Relaxed point defects in Cu2HgGeTe2S2 (C2)

Each is one defect in a periodic cell, named by the atoms that it adds and removes. Nearby atoms may have rearranged, and its site needn't be the most stable one. Unless it was free, the lattice is the bulk crystal's, which may come from another functional.

Ge in place of one S atom (Cu12Ge7Hg6S11Te12, charge -2), loosely relaxed in r2SCAN+rVV10:
48
Lattice="3.6709 -8.7129 5.2185 3.6709 8.7129 5.2185 -5.1231 0 10.4382" pbc="T T T"
S 0.591 -1.558 2.088
Cu 1.371 -3.02 3.64
Cu 1.397 2.527 3.717
Te -0.489 1.067 4.606
Hg 3.585 5.734 5.213
Hg 3.693 -0.211 5.331
Hg 3.712 -5.588 5.491
Te 1.527 3.938 5.839
Te 1.537 -1.821 5.93
Cu -0.213 -0.197 6.842
S -1.969 -1.569 7.294
S 4.266 1.345 7.327
Ge 4.628 -4.426 7.503
Ge 2.456 -3.439 7.829
Ge 2.368 8.333 7.806
Ge 2.364 2.522 7.856
S 0.389 -4.405 8.342
S 0.452 1.358 8.355
Cu -1.339 -3.034 8.877
Cu 4.99 -0.15 8.872
Cu -1.257 2.779 8.863
Te 3.147 -1.734 9.748
Te -3.06 1.182 9.778
Te 3.283 4.031 9.773
Hg 1.08 -5.849 10.336
Hg 1.144 5.71 10.406
Hg 1.082 -0.08 10.457
Te -1.065 -1.776 11.094
Te 5.247 1.123 11.092
Te -0.992 4.052 11.093
Cu 3.451 -3.068 11.921
Cu -2.84 -0.133 11.986
Cu 3.484 2.757 12.015
S 1.717 -4.469 12.49
S 1.727 1.395 12.504
Ge -0.206 -3.329 13.008
Ge -0.204 2.494 13.034
Ge -0.136 8.375 13.078
S -2.096 -4.479 13.494
S 4.168 -1.601 13.521
S -1.991 1.203 13.605
Cu 2.505 -0.122 14.001
Te 0.732 -1.756 14.886
Te 0.584 4.015 14.986
Te 2.668 1.099 16.292
Cu 0.984 -2.85 17.145
Cu 0.872 2.711 17.195
S 1.638 -1.49 18.778

Ge in place of one S atom (Cu12Ge7Hg6S11Te12, charge -1, atomic moments summing to 0.6 μB), loosely relaxed in r2SCAN+rVV10:
48
Lattice="3.6709 -8.7129 5.2185 3.6709 8.7129 5.2185 -5.1231 0 10.4382" pbc="T T T"
S 0.58 -1.555 2.109
Cu 1.35 -3.044 3.64
Cu 1.503 2.538 3.808
Te -0.495 1.14 4.546
Hg 3.625 5.734 5.24
Hg 3.663 -0.179 5.32
Hg 3.707 -5.573 5.429
Te 1.52 -1.816 5.913
Te 1.539 3.995 5.907
Cu -0.219 -0.144 6.781
S -1.957 -1.54 7.274
S 4.274 1.347 7.321
Ge 4.601 -4.479 7.476
Ge 2.431 -3.404 7.832
Ge 2.351 8.342 7.793
Ge 2.369 2.498 7.861
S 0.4 -4.416 8.324
S 0.454 1.349 8.344
Cu -1.296 2.729 8.816
Cu -1.296 -3.005 8.853
Cu 4.99 -0.152 8.874
Te 3.146 -1.73 9.751
Te -3.085 1.16 9.762
Te 3.254 4.022 9.769
Hg 1.041 -5.827 10.363
Hg 1.145 5.744 10.402
Hg 1.071 -0.073 10.463
Te -0.933 3.98 11.048
Te -1.068 -1.77 11.097
Te 5.26 1.141 11.076
Cu 3.409 -3.039 11.942
Cu -2.858 -0.146 11.968
Cu 3.472 2.747 11.999
S 1.704 -4.462 12.499
S 1.744 1.36 12.531
Ge -0.217 -3.325 13.013
Ge -0.161 2.495 13.045
Ge -0.145 8.365 13.059
S -2.105 -4.482 13.509
S 4.147 -1.58 13.532
S -1.973 1.209 13.557
Cu 2.446 -0.16 14.058
Te 0.665 -1.807 14.958
Te 0.62 4.039 14.985
Te 2.654 1.109 16.301
Cu 1.15 -2.958 17.185
Cu 0.869 2.726 17.198
S 1.636 -1.506 18.802

Ge in place of one Te atom (Cu12Ge7Hg6S12Te11, charge -2), loosely relaxed in r2SCAN+rVV10:
48
Lattice="3.6709 -8.7129 5.2185 3.6709 8.7129 5.2185 -5.1231 0 10.4382" pbc="T T T"
S 0.602 -1.557 2.042
Cu 1.213 2.662 3.591
Cu 1.325 -2.971 3.672
Ge -0.139 1.035 4.583
Hg 3.634 -5.909 5.236
Hg 3.603 -0.081 5.205
Hg 3.62 5.704 5.243
Te 1.408 -1.656 5.906
Te 1.498 3.997 5.856
Cu -0.393 0.006 6.712
S 4.334 -4.481 7.293
S -1.981 -1.544 7.305
S 4.271 1.362 7.315
Ge 2.352 -3.338 7.73
Ge 2.365 2.53 7.835
Ge 2.488 8.427 8.034
S 0.495 -4.483 8.407
S 0.453 1.376 8.357
Cu -1.27 2.807 8.842
Cu -1.223 -3.052 8.852
Cu 4.979 -0.147 8.871
Te 3.205 -1.814 9.717
Te -3.014 1.123 9.759
Te 3.242 4.042 9.783
Hg 1.522 -6.261 10.341
Hg 1.137 -0.079 10.425
Hg 1.095 5.773 10.353
Te -1.006 -1.774 11.096
Te 5.258 1.072 11.144
Te -0.99 4.041 11.094
Cu 3.414 -3.041 11.999
Cu -2.783 -0.147 12.017
Cu 3.527 2.771 12.025
S 1.679 -4.451 12.484
S 1.79 1.36 12.508
Ge -0.173 -3.296 13.046
Ge -0.146 2.48 13.021
Ge -0.212 8.332 13.024
S 4.173 -1.528 13.52
S -2.086 1.382 13.543
S -2.098 -4.424 13.581
Cu 2.473 -0.117 14.093
Te 0.646 -1.739 14.985
Te 0.644 4.021 14.976
Te 2.665 1.166 16.333
Cu 0.892 -3.036 17.215
Cu 0.874 2.775 17.242
S 1.584 -1.559 18.79

Ge in place of one Te atom (Cu12Ge7Hg6S12Te11, charge -1, atomic moments summing to 0.7 μB), loosely relaxed in r2SCAN+rVV10:
48
Lattice="3.6709 -8.7129 5.2185 3.6709 8.7129 5.2185 -5.1231 0 10.4382" pbc="T T T"
S 0.58 -1.552 2.033
Cu 1.302 -2.99 3.631
Cu 1.306 2.736 3.664
Ge -0.125 1.042 4.605
Hg 3.619 -5.915 5.187
Hg 3.649 -0.085 5.215
Hg 3.642 5.707 5.218
Te 1.478 -1.723 5.881
Te 1.505 4.025 5.89
Cu -0.273 -0.055 6.782
S 4.265 -4.497 7.305
S -1.97 -1.524 7.258
S 4.282 1.362 7.309
Ge 2.332 -3.33 7.802
Ge 2.38 2.523 7.831
Ge 2.478 8.443 8.007
S 0.485 -4.504 8.401
S 0.456 1.399 8.368
Cu -1.209 -3.04 8.799
Cu -1.285 2.818 8.835
Cu 4.991 -0.14 8.869
Te 3.216 -1.791 9.733
Te -3.018 1.122 9.755
Te 3.228 4.039 9.771
Hg 1.079 5.75 10.335
Hg 1.509 -6.3 10.382
Hg 1.119 -0.094 10.434
Te -1.022 -1.779 11.086
Te 5.242 1.088 11.142
Te -1.016 4.038 11.095
Cu 3.413 -3.019 12.011
Cu -2.808 -0.149 12.014
Cu 3.496 2.767 12.014
S 1.683 -4.441 12.468
S 1.757 1.36 12.51
Ge -0.17 -3.292 13.037
Ge -0.154 2.505 13.022
Ge -0.214 8.326 13.023
S 4.174 -1.5 13.531
S -2.098 -4.415 13.57
S -2.073 1.364 13.55
Cu 2.449 -0.116 14.098
Te 0.655 -1.765 14.991
Te 0.667 4.041 14.965
Te 2.654 1.17 16.333
Cu 0.848 -3.071 17.228
Cu 0.872 2.789 17.237
S 1.575 -1.567 18.776

Ge in place of one Cu atom (Cu11Ge7Hg6S12Te12, charge +3), loosely relaxed in r2SCAN+rVV10:
48
Lattice="3.6709 -8.7129 5.2185 3.6709 8.7129 5.2185 -5.1231 0 10.4382" pbc="T T T"
S 0.604 -1.546 2.095
Cu 1.378 2.781 3.64
Cu 1.279 -3.038 3.651
Te -0.423 1.152 4.506
Hg 3.547 0.017 5.353
Hg 3.717 5.529 5.444
Te 1.522 -1.763 5.867
Te 1.493 3.997 5.914
Cu -0.229 -0.086 6.76
S 4.343 -4.476 7.286
S -1.893 -1.554 7.286
S 4.293 1.393 7.346
Ge 2.353 -3.221 7.839
Ge 2.38 8.33 7.81
Ge 2.353 2.505 7.857
S 0.535 -4.482 8.338
S 0.458 1.344 8.375
Cu -1.12 -3.012 8.834
Cu 5.002 -0.189 8.834
Cu -1.308 2.713 8.816
Te 3.232 -1.779 9.791
Te -2.998 1.039 9.794
Te 3.21 4.005 9.794
Hg 1.282 5.883 10.338
Hg 1.124 -5.929 10.43
Hg 1.105 -0.111 10.413
Te -1 -1.789 11.131
Te 5.202 1.108 11.08
Te -0.837 3.97 11.06
Cu 3.432 -3.052 12.027
Cu 3.437 2.737 12.033
Cu -2.781 -0.175 12.054
S 1.731 -4.477 12.516
S 1.694 1.35 12.513
Ge -0.19 -3.386 13.003
Ge -0.109 8.318 12.98
Ge -0.17 2.462 13.174
S 4.126 -1.517 13.538
S -2.111 -4.433 13.607
S -2.076 1.317 13.592
Cu 2.524 -0.008 14.116
Te 0.607 -1.673 14.894
Te 0.755 4.071 14.981
Hg -1.486 -6.029 15.498
Te 2.631 1.185 16.369
Ge 0.963 -3.082 17.113
Cu 0.841 2.833 17.249
S 1.598 -1.612 18.811

Ge in place of one Cu atom (Cu11Ge7Hg6S12Te12, charge +1), loosely relaxed in r2SCAN+rVV10:
48
Lattice="3.6709 -8.7129 5.2185 3.6709 8.7129 5.2185 -5.1231 0 10.4382" pbc="T T T"
S 0.636 -1.52 2.098
Cu 1.311 -3.005 3.672
Cu 1.303 2.701 3.69
Te -0.445 1.053 4.627
Hg 3.711 5.711 5.278
Te 1.598 -1.806 5.92
Te 1.543 4.047 5.865
Cu -0.125 -0.15 6.883
S 3.922 -4.939 7.214
S -1.865 -1.531 7.338
S 4.309 1.378 7.286
Ge 2.326 -3.443 7.813
Ge 2.416 2.541 7.812
Ge 2.4 8.332 7.831
Ge -3.654 -0.255 7.852
S 0.388 -4.478 8.351
S 0.535 1.394 8.388
Cu 5.079 -0.088 8.812
Cu -1.156 2.852 8.833
Cu -1.241 -3.004 8.922
Te 3.328 -1.838 9.643
Te -2.862 1.218 9.814
Te 3.213 4.06 9.771
Hg 1.128 -5.91 10.382
Hg 1.193 -0.186 10.371
Hg 1.168 5.843 10.442
Te -0.986 -1.756 11.139
Te 5.083 1.069 11.116
Te -1.001 4.12 11.137
Cu 3.452 -2.996 11.961
Cu -2.771 -0.129 12.017
Cu 3.354 2.763 11.996
S 1.759 -4.436 12.471
S 1.646 1.349 12.486
Ge -0.152 -3.329 13.027
Ge -0.216 2.524 13.084
S -2.101 -4.413 13.539
S 4.162 -1.545 13.551
S -2.08 1.336 13.6
Cu 2.516 -0.049 14.046
Te 0.734 -1.777 14.947
Te 0.686 4.029 14.994
Hg -1.61 -6.196 15.301
Hg -1.421 -0.111 15.676
Te 2.683 1.146 16.339
Cu 0.901 2.772 17.224
Ge 0.589 -3.107 17.465
S 1.839 -1.333 18.948

Ge in place of one Cu atom (Cu11Ge7Hg6S12Te12, charge +2, atomic moments summing to 0.7 μB), loosely relaxed in r2SCAN+rVV10:
48
Lattice="3.6709 -8.7129 5.2185 3.6709 8.7129 5.2185 -5.1231 0 10.4382" pbc="T T T"
S 0.628 -1.527 2.1
Cu 1.3 -3.031 3.651
Cu 1.327 2.701 3.689
Te -0.446 1.089 4.581
Hg 3.661 -0.075 5.289
Hg 3.707 5.639 5.354
Te 1.564 -1.8 5.891
Te 1.523 4.02 5.888
Cu -0.157 -0.13 6.826
S 4.1 -4.737 7.288
S -1.886 -1.53 7.311
S 4.302 1.375 7.32
Ge 2.338 -3.335 7.839
Ge 2.395 2.525 7.83
Ge 2.397 8.33 7.823
S 0.452 -4.472 8.349
S 0.518 1.36 8.38
Cu -1.205 2.772 8.796
Cu -1.2 -3.012 8.867
Cu 5.026 -0.13 8.854
Te 3.28 -1.816 9.733
Te -2.928 1.156 9.794
Te 3.21 4.046 9.778
Hg 1.11 -5.925 10.403
Hg 1.145 -0.148 10.416
Hg 1.2 5.857 10.41
Te -1.009 -1.774 11.114
Te 5.142 1.106 11.12
Te -0.945 4.04 11.079
Cu 3.45 -3.038 12.006
Cu -2.778 -0.14 12.014
Cu 3.394 2.771 12.005
S 1.744 -4.46 12.485
S 1.671 1.371 12.494
Ge -0.177 -3.357 12.995
Ge -0.056 8.396 13.04
Ge -0.206 2.497 13.116
S 4.158 -1.537 13.544
S -2.104 -4.43 13.562
S -2.08 1.317 13.592
Cu 2.552 -0.015 14.052
Te 0.708 -1.72 14.88
Te 0.708 4.043 14.984
Hg -1.547 -6.085 15.422
Te 2.642 1.147 16.352
Cu 0.868 2.794 17.23
Ge 0.787 -3.079 17.263
S 1.737 -1.425 18.941

Ge in place of one Hg atom (Cu12Ge7Hg5S12Te12, charge +2), relaxed in r2SCAN+rVV10:
48
Lattice="3.6709 -8.7129 5.2185 3.6709 8.7129 5.2185 -5.1231 0 10.4382" pbc="T T T"
S 0.662 -1.588 2.078
Cu 1.357 2.759 3.561
Cu 1.357 -3.085 3.66
Te -0.422 1.148 4.538
Te 1.523 4.013 5.847
Te 1.516 -1.748 5.86
Cu -0.275 -0.121 6.781
S 4.266 -4.537 7.177
S 4.251 1.347 7.314
S -1.971 -1.516 7.364
Ge 2.336 -3.279 7.778
Ge 2.345 2.507 7.813
Ge 2.465 8.305 7.839
S 0.481 -4.468 8.321
S 0.452 1.336 8.352
Cu -1.224 -3.053 8.854
Cu 4.985 -0.148 8.868
Cu -1.256 2.748 8.915
Te 3.197 4.042 9.743
Te 3.235 -1.826 9.762
Te -3.122 1.204 9.832
Hg 1.109 -5.887 10.432
Hg 1.114 -0.093 10.428
Hg 1.108 5.768 10.426
Te 5.343 1.203 11.038
Te -1.016 -1.818 11.112
Te -0.97 4.035 11.134
Cu 3.448 -3.06 12.022
Cu -2.764 -0.147 12.006
Cu 3.479 2.744 11.958
S 1.739 -4.469 12.548
S 1.768 1.335 12.512
Ge -0.245 8.3 13.033
Ge -0.115 -3.278 13.09
Ge -0.12 2.503 13.065
S 4.187 -1.506 13.499
S -2.03 1.347 13.559
S -2.047 -4.531 13.689
Cu 2.496 -0.108 14.092
Te 0.712 -1.749 15.007
Te 0.703 4.015 15.029
Ge -1.454 -5.828 15.651
Hg -1.444 -0.091 15.654
Hg -1.449 5.683 15.65
Te 2.645 1.148 16.339
Cu 0.859 -3.099 17.205
Cu 0.865 2.758 17.312
S 1.553 -1.594 18.785
